Relaxed structures from a DFT study of interstitial H near the interface of SiO2 on Si(001) under 1.5% biaxial tension

They can include metastable forms and reference structures, such as a clean host or a free molecule. Learned potentials proposed many of the starting structures, and made any amorphous part.

A periodic cell (H7O69Si133, charge -1), relaxed in r2SCAN:
209
Lattice="11.0519 0 0 0 11.0519 0 0.5807 0.1501 29.684" pbc="T T T"
O 2.842 8.318 0.14
O 8.438 2.741 0.24
Si 4.447 4.179 0.637
Si 1.682 7.216 0.592
Si 3.971 9.447 0.611
Si 1.306 1.284 0.693
Si 7.575 7.504 0.741
Si 9.287 9.247 0.703
Si 7.346 1.601 0.752
Si 9.555 3.819 0.83
Si 2.857 5.507 1.831
Si 2.859 0.023 1.948
Si 8.436 5.603 1.935
Si 0.084 8.332 1.937
Si 5.659 8.333 1.9
Si 5.75 2.817 2.029
Si 8.414 11.011 2.045
Si 0.041 2.645 2.135
Si 4.284 6.875 3.225
Si 4.282 1.404 3.286
Si 1.498 4.144 3.276
Si 9.85 6.89 3.331
Si 1.463 9.708 3.313
Si 7.072 4.232 3.358
Si 6.941 9.713 3.355
Si 9.766 1.283 3.466
Si 2.889 2.779 4.637
Si 2.887 8.279 4.587
Si 8.394 8.292 4.634
Si 5.611 0.04 4.705
Si 8.408 2.778 4.694
Si 0.153 5.511 4.68
Si 5.631 5.554 4.673
Si 0.129 11.013 4.761
Si 1.51 1.397 6.023
Si 7.01 1.415 6.038
Si 9.81 4.134 6.028
Si 4.26 4.159 6.01
Si 1.531 6.914 5.997
Si 7.023 6.929 6.015
Si 9.764 9.64 6.045
Si 4.231 9.667 5.995
Si 8.408 5.522 7.347
Si 5.636 2.79 7.371
Si 11.179 2.76 7.384
Si 2.891 5.54 7.369
Si 5.631 8.311 7.358
Si 11.172 8.265 7.355
Si 2.867 11.049 7.358
Si 8.398 11.065 7.373
Si 4.245 1.399 8.683
Si 9.788 1.38 8.739
Si 1.505 4.151 8.713
Si 7.031 4.159 8.721
Si 4.269 6.925 8.73
Si 9.799 6.883 8.697
Si 1.482 9.664 8.708
Si 7.003 9.694 8.715
Si 8.402 8.271 10.009
Si 5.609 11.1 10.037
Si 2.89 2.773 10.05
Si 8.408 2.781 10.083
Si 5.656 5.539 10.072
Si 11.172 5.513 10.06
Si 2.866 8.304 10.076
Si 11.17 11.032 10.077
Si 1.519 1.385 11.394
Si 6.965 1.423 11.401
Si 4.268 4.154 11.412
Si 9.811 4.156 11.443
Si 1.499 6.88 11.421
Si 7.055 6.915 11.411
Si 9.756 9.622 11.378
Si 4.237 9.737 11.399
Si 8.325 11.014 12.642
Si 11.195 2.732 12.743
Si 11.116 8.219 12.743
Si 5.649 8.348 12.669
Si 5.647 2.84 12.814
Si 2.904 5.513 12.782
Si 8.418 5.531 12.805
Si 2.88 11.106 12.809
Si 9.65 1.371 13.91
Si 4.321 7 14.033
Si 1.433 9.632 14.016
Si 1.545 4.08 14.137
Si 6.98 9.687 14.077
Si 4.298 1.447 14.192
Si 7.087 4.161 14.2
Si 9.784 6.875 14.223
Si 10.988 10.998 15.209
Si 2.88 8.345 15.346
Si 8.646 2.855 15.42
Si 5.833 5.827 15.439
Si 11.261 5.464 15.492
Si 8.378 8.36 15.47
Si 5.713 11.121 15.491
Si 3.143 2.996 15.596
O 0.909 1.095 15.856
Si 7.44 1.284 16.649
Si 4.251 4.746 16.677
Si 1.818 6.723 16.667
Si 4.116 9.809 16.663
Si 9.508 9.974 16.727
Si 6.992 7.244 17.016
O 2.559 2.431 17.071
O 8.459 0.094 17.228
Si 0.967 2.047 17.159
O 3.042 5.746 17.208
Si 10.878 4.051 17.338
H 3.196 10.711 17.416
O 6.817 2.109 17.937
O 1.033 7.401 17.945
O 5.055 4.143 17.969
H 9.638 3.876 18.099
Si 5.473 8.662 18.139
O 10.088 9.183 18.059
H 0.763 4.662 18.348
O 0.507 1.081 18.394
Si 6.384 3.503 18.626
O 7.613 4.578 18.672
O 9.655 6.598 18.693
Si 10.731 7.833 18.708
Si 8.08 6.14 18.875
O 6.121 9.918 19.009
O 4.858 7.643 19.294
Si 11.19 1.14 19.959
O 5.952 3.154 20.138
O 11.165 8.228 20.226
O 9.58 1.073 20.257
O 0.754 2.518 20.524
O 7.846 6.405 20.488
Si 5.82 10.501 20.49
O 4.874 0.757 20.554
O 0.768 10.847 20.63
O 3.366 2.87 20.773
Si 4.676 7.773 20.899
Si 4.863 2.322 20.98
O 1.756 4.94 21.115
O 7.243 10.941 21.105
Si 11.124 9.505 21.218
Si 1.907 3.314 21.325
O 3.153 7.323 21.251
O 5.05 9.31 21.309
Si 8.79 0.196 21.382
O 9.564 9.833 21.534
O 5.643 6.789 21.743
Si 7.131 6.191 21.927
Si 2.45 6.086 22.029
O 7.084 4.631 22.406
O 5.356 2.537 22.515
O 0.832 9.156 22.597
O 8.872 1.012 22.77
O 3.612 5.288 22.831
O 1.672 2.876 22.862
O 1.417 6.666 23.132
O 7.855 7.034 23.118
Si 6.328 3.533 23.344
H 2.122 3.351 23.568
Si 0.717 8.001 23.714
O 10.231 7.672 24.007
Si 8.243 1.24 24.228
O 7.343 2.592 24.194
O 5.433 4.365 24.414
Si 4.045 5.179 24.371
Si 8.744 7.283 24.445
O 7.374 10.964 24.651
O 2.826 4.331 25.044
O 4.213 6.651 25.01
O 1.402 8.497 25.084
O 9.498 1.492 25.226
O 8.814 5.887 25.289
O 8.168 8.515 25.358
O 5.639 8.902 25.422
H 2.849 10.559 25.399
Si 7.064 9.685 25.619
O 0.822 2.758 25.855
Si 4.723 7.734 26.105
Si 2.231 9.436 26.112
Si 10.384 2.268 26.329
Si 2.104 3.636 26.314
O 9.575 3.641 26.698
Si 9.136 5.214 26.727
O 3.42 8.482 26.732
O 3.219 2.689 27.002
O 5.443 4.171 27.12
O 7.037 10.336 27.116
O 5.585 6.867 27.194
O 1.223 10.056 27.234
O 1.675 4.828 27.308
O 5.445 1.454 27.44
O 10.364 6.069 27.396
O 10.633 1.161 27.506
O 7.77 5.34 27.586
Si 4.67 2.855 27.696
Si 6.174 5.47 27.792
Si 6.247 0.233 28.171
Si 11.283 10.891 28.217
Si 0.61 5.584 28.256
O 10.15 9.88 28.811
O 1.417 6.797 28.965
H 7.865 7.413 28.99
O 5.197 10.34 28.973
O 7.322 0.951 29.14
O 4.484 3.171 29.276
O 11.096 4.501 29.304
H 2.423 2.354 29.368
O 5.868 5.411 29.389
O 1.028 0.309 29.539

A periodic cell (H7O69Si133, charge -1), relaxed in r2SCAN:
209
Lattice="11.0519 0 0 0 11.0519 0 0.5807 0.1501 29.684" pbc="T T T"
O 2.862 8.309 0.111
O 8.455 2.734 0.21
Si 4.467 4.172 0.602
Si 1.703 7.207 0.564
Si 3.988 9.441 0.583
Si 1.322 1.273 0.659
Si 7.363 1.594 0.72
Si 7.595 7.494 0.71
Si 9.305 9.238 0.673
Si 9.573 3.808 0.804
Si 2.88 5.499 1.799
Si 2.875 0.013 1.919
Si 8.456 5.593 1.906
Si 0.104 8.324 1.905
Si 5.68 8.325 1.868
Si 5.768 2.809 1.996
Si 8.433 11.004 2.013
Si 0.062 2.635 2.105
Si 1.522 4.134 3.241
Si 4.308 6.866 3.194
Si 4.302 1.395 3.253
Si 7.093 4.221 3.328
Si 9.873 6.881 3.299
Si 1.483 9.697 3.285
Si 6.962 9.704 3.322
Si 9.788 1.272 3.435
Si 2.91 2.771 4.604
Si 0.18 5.503 4.644
Si 5.655 5.545 4.642
Si 2.911 8.269 4.556
Si 8.417 8.283 4.6
Si 5.633 0.031 4.671
Si 8.433 2.769 4.666
Si 0.151 11.003 4.731
Si 1.535 1.388 5.99
Si 7.034 1.404 6.005
Si 4.283 4.148 5.977
Si 9.842 4.126 5.994
Si 1.557 6.902 5.965
Si 7.049 6.918 5.981
Si 9.787 9.63 6.012
Si 4.257 9.656 5.963
Si 5.66 2.779 7.336
Si 2.917 5.529 7.339
Si 8.441 5.513 7.307
Si 0.146 8.257 7.32
Si 5.659 8.3 7.325
Si 2.895 11.042 7.322
Si 8.422 11.054 7.34
Si 0.155 2.751 7.355
Si 4.275 1.386 8.653
Si 9.809 1.373 8.705
Si 1.54 4.135 8.688
Si 7.064 4.147 8.673
Si 4.298 6.913 8.697
Si 9.826 6.875 8.661
Si 1.509 9.659 8.667
Si 7.028 9.683 8.686
Si 2.932 2.758 10.03
Si 8.422 2.768 10.049
Si 5.701 5.525 10.027
Si 11.2 5.503 10.021
Si 2.895 8.302 10.031
Si 8.429 8.261 9.978
Si 11.196 11.027 10.036
Si 5.637 11.086 10.014
Si 9.787 9.618 11.336
Si 1.549 1.367 11.363
Si 6.988 1.408 11.388
Si 4.336 4.141 11.377
Si 9.828 4.144 11.393
Si 1.536 6.875 11.364
Si 7.08 6.904 11.381
Si 4.261 9.725 11.372
Si 5.67 8.332 12.643
Si 8.355 10.996 12.617
Si 11.23 2.739 12.686
Si 2.965 5.517 12.701
Si 11.145 8.206 12.682
Si 5.666 2.809 12.828
Si 8.458 5.53 12.769
Si 2.901 11.085 12.79
Si 9.73 1.337 13.863
Si 1.577 4.13 14.024
Si 4.344 6.979 14.009
Si 1.462 9.586 13.974
Si 7.005 9.664 14.05
Si 4.266 1.441 14.216
Si 7.11 4.188 14.186
Si 9.847 6.866 14.168
Si 11.043 10.947 15.184
Si 2.859 8.268 15.33
Si 8.62 2.754 15.367
Si 11.243 5.375 15.425
Si 5.84 5.815 15.446
Si 8.405 8.315 15.425
Si 5.697 11.073 15.463
Si 3.048 3.038 15.564
O 1.007 0.977 15.87
Si 4.113 9.742 16.646
Si 7.425 1.196 16.674
Si 4.254 4.7 16.662
Si 1.788 6.618 16.669
Si 9.536 9.92 16.679
Si 10.146 3.822 16.829
Si 0.72 2.14 16.996
O 2.269 2.705 17.015
Si 7.037 7.213 17.007
O 3.05 5.697 17.215
O 8.471 11.074 17.206
H 3.213 10.666 17.399
O 5.075 4.06 17.925
O 6.852 2.049 17.956
O 1.044 7.297 17.964
O 10.135 9.129 17.996
Si 5.512 8.641 18.122
O 11.387 1.22 18.302
Si 6.4 3.453 18.625
O 7.621 4.525 18.687
O 9.672 6.577 18.742
Si 10.751 7.795 18.701
Si 8.112 6.079 18.867
O 6.114 9.928 18.983
O 4.913 7.618 19.279
Si 11.114 1.222 19.878
O 5.938 3.117 20.129
O 9.518 1.151 20.243
O 11.19 8.257 20.197
O 4.826 0.744 20.531
O 0.727 2.567 20.468
O 7.823 6.375 20.466
Si 5.801 10.508 20.466
O 0.713 10.909 20.506
O 3.344 2.882 20.744
Si 4.695 7.766 20.878
Si 4.828 2.307 20.963
O 1.748 4.968 21.061
Si 11.11 9.567 21.141
O 7.209 10.981 21.088
O 3.162 7.334 21.197
Si 1.881 3.34 21.279
O 5.057 9.304 21.284
Si 8.761 0.233 21.351
O 9.541 9.868 21.447
O 5.639 6.785 21.748
Si 7.125 6.171 21.911
Si 2.435 6.116 21.977
H 10.293 4.976 22.324
H 9.776 4.456 22.444
O 7.056 4.61 22.385
O 5.317 2.52 22.501
O 0.815 9.246 22.534
O 8.862 1.009 22.761
O 1.638 2.906 22.817
O 3.575 5.31 22.803
O 1.391 6.732 23.048
O 7.862 7.013 23.093
Si 6.295 3.518 23.323
H 2.09 3.376 23.524
Si 0.709 8.075 23.639
O 10.226 7.744 23.952
Si 8.224 1.238 24.214
O 7.312 2.582 24.176
Si 4.018 5.185 24.337
O 5.4 4.362 24.382
Si 8.761 7.294 24.406
O 7.36 10.959 24.63
O 2.802 4.331 25.006
O 4.195 6.652 24.985
O 1.418 8.554 25.004
O 9.475 1.499 25.215
O 8.874 5.903 25.252
O 8.158 8.505 25.33
O 5.628 8.9 25.4
H 2.878 10.592 25.391
Si 7.056 9.676 25.595
O 0.82 2.743 25.832
Si 4.708 7.733 26.079
Si 2.235 9.461 26.068
Si 10.378 2.269 26.309
Si 2.101 3.628 26.282
O 9.585 3.653 26.677
Si 9.154 5.228 26.696
O 3.402 8.486 26.697
O 3.228 2.689 26.963
O 5.454 4.167 27.085
O 7.041 10.325 27.092
O 5.566 6.865 27.169
O 1.214 10.066 27.186
O 1.675 4.819 27.277
O 5.453 1.45 27.409
O 10.372 6.074 27.393
O 10.624 1.165 27.488
O 7.772 5.362 27.527
Si 4.678 2.852 27.66
Si 6.178 5.471 27.753
Si 6.256 0.231 28.141
Si 0.623 5.578 28.235
Si 11.284 10.892 28.185
O 10.16 9.874 28.782
O 1.439 6.787 28.94
O 5.206 10.342 28.947
H 7.886 7.401 28.96
O 7.334 0.948 29.107
O 4.495 3.168 29.24
H 2.444 2.341 29.336
O 11.119 4.491 29.283
O 5.89 5.402 29.354
O 1.04 0.302 29.504

A periodic cell (H7O69Si133, charge -1), relaxed in r2SCAN:
209
Lattice="11.0519 0 0 0 11.0519 0 0.5807 0.1501 29.684" pbc="T T T"
O 2.851 8.326 0.148
O 8.447 2.752 0.245
Si 4.455 4.182 0.642
Si 1.689 7.226 0.595
Si 3.978 9.457 0.621
Si 1.315 1.29 0.693
Si 7.586 7.515 0.746
Si 9.298 9.256 0.712
Si 7.357 1.611 0.756
Si 9.563 3.829 0.836
Si 2.867 5.516 1.832
Si 8.448 5.615 1.939
Si 0.097 8.345 1.942
Si 5.671 8.345 1.904
Si 2.869 0.035 1.954
Si 5.765 2.829 2.034
Si 0.053 2.655 2.136
Si 8.428 11.024 2.05
Si 4.297 6.887 3.227
Si 4.296 1.417 3.287
Si 1.51 4.156 3.274
Si 9.864 6.904 3.333
Si 1.476 9.722 3.319
Si 7.086 4.246 3.363
Si 6.954 9.728 3.356
Si 9.78 1.297 3.471
Si 2.906 2.796 4.634
Si 2.904 8.295 4.589
Si 8.411 8.309 4.633
Si 5.627 0.057 4.705
Si 8.426 2.797 4.7
Si 0.171 5.529 4.677
Si 5.648 5.571 4.675
Si 0.147 11.032 4.767
Si 1.533 1.419 6.024
Si 7.027 1.433 6.038
Si 4.275 4.175 6.008
Si 9.832 4.158 6.028
Si 1.548 6.931 5.997
Si 7.042 6.949 6.014
Si 4.25 9.685 5.995
Si 9.781 9.658 6.044
Si 8.434 5.549 7.345
Si 0.153 2.788 7.382
Si 5.654 2.811 7.368
Si 2.911 5.559 7.367
Si 5.654 8.334 7.356
Si 11.192 8.287 7.353
Si 2.893 11.073 7.357
Si 8.418 11.086 7.37
Si 4.273 1.42 8.688
Si 9.813 1.407 8.724
Si 1.529 4.177 8.721
Si 7.056 4.181 8.708
Si 4.291 6.946 8.721
Si 9.819 6.913 8.702
Si 1.505 9.69 8.699
Si 7.024 9.718 8.716
Si 5.641 0.072 10.048
Si 8.424 8.304 10.016
Si 2.916 2.793 10.054
Si 8.434 2.805 10.066
Si 11.198 5.55 10.066
Si 5.689 5.564 10.056
Si 2.894 8.332 10.059
Si 11.193 11.065 10.061
Si 1.545 1.398 11.393
Si 7.017 1.446 11.405
Si 4.31 4.181 11.395
Si 9.827 4.179 11.425
Si 1.529 6.931 11.416
Si 7.072 6.942 11.407
Si 9.787 9.669 11.372
Si 4.26 9.754 11.393
Si 11.224 2.769 12.719
Si 2.95 5.555 12.746
Si 11.154 8.291 12.737
Si 5.669 8.372 12.675
Si 8.371 11.043 12.674
Si 5.677 2.85 12.798
Si 8.454 5.572 12.79
Si 2.901 11.106 12.807
Si 9.764 1.361 13.94
Si 4.331 7.03 14.04
Si 1.586 4.128 14.063
Si 1.448 9.681 14.067
Si 7.014 9.694 14.089
Si 4.323 1.45 14.159
Si 7.062 4.248 14.177
Si 9.832 6.933 14.179
Si 8.513 2.766 15.339
Si 11.25 5.461 15.413
Si 2.851 8.314 15.372
Si 11.104 11.081 15.367
Si 3.142 3.004 15.507
Si 5.828 5.874 15.468
Si 8.424 8.373 15.474
Si 5.69 11.094 15.488
O 1.024 1.101 16.066
Si 10.278 3.681 16.591
Si 4.247 4.712 16.637
Si 7.4 1.206 16.72
Si 1.787 6.647 16.7
Si 4.108 9.778 16.693
Si 9.558 9.969 16.761
O 2.61 2.532 16.984
Si 7.031 7.252 17.029
O 3.024 5.681 17.201
O 8.453 11.101 17.257
Si 0.982 2.259 17.358
H 3.209 10.7 17.444
O 5.069 4.084 17.902
H 9.733 4.172 17.869
O 6.843 2.071 17.996
O 1.024 7.301 17.995
O 10.101 9.122 18.073
Si 5.491 8.645 18.163
O 11.389 1.112 18.415
H 1.093 3.344 18.429
Si 6.359 3.474 18.646
O 7.587 4.545 18.713
O 9.646 6.543 18.728
Si 10.722 7.77 18.742
Si 8.071 6.104 18.897
O 6.114 9.897 19.053
O 4.862 7.603 19.289
Si 11.084 1.101 19.981
O 5.857 3.145 20.137
O 9.472 0.993 20.287
O 11.138 8.162 20.262
O 7.815 6.401 20.498
Si 5.772 10.458 20.538
O 4.849 0.728 20.577
O 0.687 10.788 20.603
O 0.632 2.411 20.705
O 3.282 2.791 20.801
Si 4.63 7.722 20.892
Si 4.796 2.292 20.997
O 1.691 4.866 21.159
O 3.111 7.238 21.207
Si 11.081 9.457 21.232
O 7.177 10.854 21.219
O 4.956 9.267 21.308
Si 8.736 0.117 21.436
Si 1.831 3.236 21.386
O 9.517 9.755 21.571
O 5.609 6.766 21.754
Si 7.101 6.174 21.935
Si 2.409 6.027 22.03
O 7.061 4.607 22.392
O 5.314 2.527 22.523
O 0.817 9.134 22.605
O 8.869 0.948 22.812
O 3.59 5.259 22.836
O 1.682 2.847 22.95
O 1.402 6.642 23.14
O 7.82 7.01 23.134
Si 6.306 3.515 23.338
H 2.167 3.35 23.609
Si 0.699 7.977 23.718
O 10.209 7.651 23.999
O 7.327 2.575 24.18
Si 8.23 1.228 24.252
O 5.429 4.362 24.414
Si 4.04 5.175 24.371
Si 8.725 7.269 24.449
O 7.354 10.964 24.692
O 4.214 6.652 24.999
O 2.833 4.333 25.07
O 1.374 8.468 25.096
O 9.48 1.504 25.252
O 8.806 5.878 25.3
O 8.156 8.502 25.365
O 5.627 8.904 25.441
H 2.831 10.53 25.375
Si 7.056 9.674 25.642
O 0.819 2.764 25.882
Si 4.711 7.728 26.107
Si 2.213 9.418 26.105
Si 10.379 2.273 26.348
Si 2.106 3.637 26.333
O 9.572 3.646 26.725
Si 9.136 5.218 26.741
O 3.402 8.468 26.732
O 3.221 2.688 27.021
O 5.451 4.167 27.127
O 7.042 10.316 27.145
O 5.573 6.862 27.196
O 1.22 10.056 27.23
O 1.683 4.835 27.323
O 5.455 1.452 27.443
O 10.366 6.075 27.404
O 10.631 1.164 27.521
O 7.771 5.353 27.602
Si 4.677 2.851 27.703
Si 6.174 5.471 27.796
Si 6.255 0.234 28.18
Si 11.29 10.893 28.22
Si 0.614 5.595 28.262
O 10.159 9.883 28.821
O 1.419 6.811 28.972
H 7.877 7.423 28.996
O 5.197 10.355 28.986
O 7.329 0.957 29.148
O 4.5 3.166 29.286
O 11.106 4.513 29.315
H 2.431 2.363 29.372
O 5.867 5.418 29.394
O 1.044 0.31 29.539

A periodic cell (H7O69Si133, charge -1), relaxed in r2SCAN:
209
Lattice="11.0519 0 0 0 11.0519 0 0.5807 0.1501 29.684" pbc="T T T"
O 2.861 8.326 0.143
O 8.455 2.751 0.244
Si 4.463 4.191 0.634
Si 1.7 7.226 0.595
Si 3.986 9.458 0.615
Si 1.316 1.297 0.692
Si 7.592 7.511 0.742
Si 9.3 9.256 0.704
Si 7.361 1.612 0.754
Si 9.571 3.828 0.838
Si 2.877 5.517 1.832
Si 2.871 0.032 1.946
Si 8.454 5.612 1.939
Si 0.101 8.342 1.935
Si 5.678 8.342 1.899
Si 5.765 2.827 2.026
Si 8.432 11.02 2.045
Si 0.062 2.658 2.14
Si 4.308 6.881 3.225
Si 4.301 1.41 3.283
Si 1.523 4.153 3.277
Si 9.874 6.897 3.33
Si 1.483 9.713 3.312
Si 7.092 4.236 3.359
Si 6.963 9.719 3.355
Si 9.79 1.287 3.465
Si 2.913 2.785 4.636
Si 2.911 8.285 4.582
Si 8.419 8.297 4.632
Si 5.633 0.046 4.702
Si 8.433 2.783 4.694
Si 0.181 5.521 4.679
Si 5.656 5.559 4.672
Si 0.153 11.017 4.761
Si 1.539 1.399 6.019
Si 7.037 1.417 6.036
Si 9.842 4.139 6.023
Si 4.288 4.161 6.008
Si 1.562 6.92 5.995
Si 7.051 6.93 6.012
Si 9.792 9.642 6.043
Si 4.258 9.668 5.992
Si 8.441 5.524 7.341
Si 0.157 2.762 7.379
Si 5.665 2.791 7.369
Si 2.924 5.545 7.366
Si 0.152 8.27 7.353
Si 5.66 8.311 7.354
Si 2.898 11.052 7.354
Si 8.426 11.065 7.37
Si 4.281 1.394 8.683
Si 9.817 1.381 8.733
Si 1.543 4.149 8.703
Si 7.067 4.158 8.713
Si 4.306 6.924 8.731
Si 9.832 6.884 8.69
Si 1.515 9.67 8.703
Si 7.033 9.691 8.711
Si 2.929 2.773 10.043
Si 11.209 5.509 10.044
Si 8.431 8.267 10.003
Si 5.642 11.09 10.041
Si 8.432 2.774 10.08
Si 5.707 5.537 10.071
Si 2.903 8.311 10.066
Si 11.203 11.041 10.07
Si 1.565 1.385 11.387
Si 6.998 1.411 11.413
Si 4.319 4.147 11.403
Si 9.841 4.15 11.422
Si 1.538 6.878 11.391
Si 7.094 6.918 11.422
Si 9.791 9.621 11.359
Si 4.274 9.73 11.406
Si 8.354 10.986 12.648
Si 11.246 2.752 12.72
Si 2.98 5.544 12.74
Si 11.165 8.229 12.702
Si 5.666 8.324 12.689
Si 5.655 2.807 12.836
Si 8.486 5.537 12.801
Si 2.904 11.091 12.807
Si 9.766 1.301 13.883
Si 1.533 9.553 13.988
Si 1.613 4.136 14.062
Si 4.295 7.037 14.072
Si 7.001 9.663 14.094
Si 4.293 1.418 14.239
Si 7.078 4.212 14.175
Si 9.868 6.894 14.203
Si 11.078 10.879 15.185
Si 8.48 2.651 15.311
Si 5.829 5.843 15.449
Si 2.692 8.115 15.43
Si 11.309 5.441 15.458
Si 8.402 8.304 15.461
Si 5.656 11.016 15.537
Si 3.105 3.031 15.571
O 1.069 0.872 15.908
Si 10.222 3.631 16.507
Si 4.007 9.643 16.613
Si 7.398 1.117 16.726
Si 4.314 4.682 16.691
Si 9.563 9.884 16.699
Si 0.817 2.031 17.01
O 2.327 2.654 17.022
Si 7.011 7.224 17.035
O 8.505 11.045 17.224
O 3.173 5.67 17.352
Si 1.542 5.9 17.388
H 3.184 10.607 17.408
O 5.172 3.971 17.888
H 9.809 4.019 17.873
O 6.958 2.005 18.04
O 10.165 9.117 18.031
Si 5.451 8.652 18.122
O 1.07 7.277 18.154
H 1.091 4.818 18.304
O 11.41 1.248 18.357
Si 6.475 3.422 18.654
O 7.681 4.521 18.695
O 9.658 6.567 18.763
Si 10.737 7.799 18.793
Si 8.085 6.102 18.899
O 6.046 9.963 18.964
O 4.921 7.627 19.317
Si 11.132 1.244 19.936
O 5.98 3.144 20.16
O 9.532 1.192 20.277
O 11.089 8.281 20.305
O 0.754 2.589 20.51
O 7.801 6.381 20.498
Si 5.783 10.541 20.455
O 4.823 0.789 20.556
O 0.709 10.922 20.557
O 3.373 2.948 20.769
Si 4.695 7.798 20.909
Si 4.851 2.351 20.991
O 7.211 11.003 21.041
O 1.741 5.004 21.108
O 3.16 7.37 21.232
Si 11.083 9.607 21.227
Si 1.905 3.378 21.315
O 5.055 9.342 21.297
Si 8.737 0.295 21.379
O 9.532 9.95 21.563
O 5.636 6.827 21.799
Si 2.432 6.155 22.018
Si 7.117 6.202 21.954
O 7.062 4.645 22.442
O 5.331 2.558 22.533
O 0.815 9.287 22.603
O 8.77 1.114 22.766
O 1.667 2.93 22.849
O 3.572 5.347 22.84
O 1.395 6.769 23.094
O 7.877 7.048 23.119
Si 6.29 3.557 23.377
H 2.108 3.403 23.561
Si 0.713 8.104 23.697
O 10.229 7.77 24.004
Si 8.196 1.285 24.252
O 7.28 2.626 24.267
O 5.386 4.406 24.423
Si 4.003 5.223 24.376
Si 8.76 7.323 24.444
O 7.355 10.986 24.659
O 2.789 4.361 25.038
O 4.175 6.688 25.028
O 1.419 8.572 25.066
O 9.475 1.525 25.224
O 8.866 5.927 25.282
O 8.154 8.534 25.363
O 5.626 8.926 25.433
H 2.876 10.618 25.431
Si 7.052 9.705 25.626
O 0.815 2.763 25.86
Si 4.705 7.763 26.12
Si 2.239 9.49 26.119
Si 10.37 2.289 26.331
Si 2.095 3.649 26.313
O 9.577 3.672 26.699
Si 9.149 5.247 26.725
O 3.409 8.522 26.749
O 3.225 2.711 26.988
O 5.45 4.188 27.117
O 7.04 10.354 27.122
O 5.567 6.888 27.201
O 1.219 10.098 27.234
O 1.671 4.837 27.311
O 5.447 1.471 27.443
O 10.368 6.091 27.421
O 10.608 1.181 27.508
O 7.768 5.381 27.559
Si 4.673 2.874 27.691
Si 6.175 5.492 27.786
Si 6.252 0.253 28.175
Si 11.272 10.918 28.221
Si 0.618 5.598 28.267
O 10.151 9.893 28.811
O 1.435 6.807 28.97
H 7.884 7.418 28.992
O 5.205 10.359 28.978
O 7.331 0.97 29.14
O 4.487 3.191 29.271
O 11.113 4.511 29.314
H 2.438 2.356 29.362
O 5.886 5.422 29.386
O 1.012 0.338 29.546
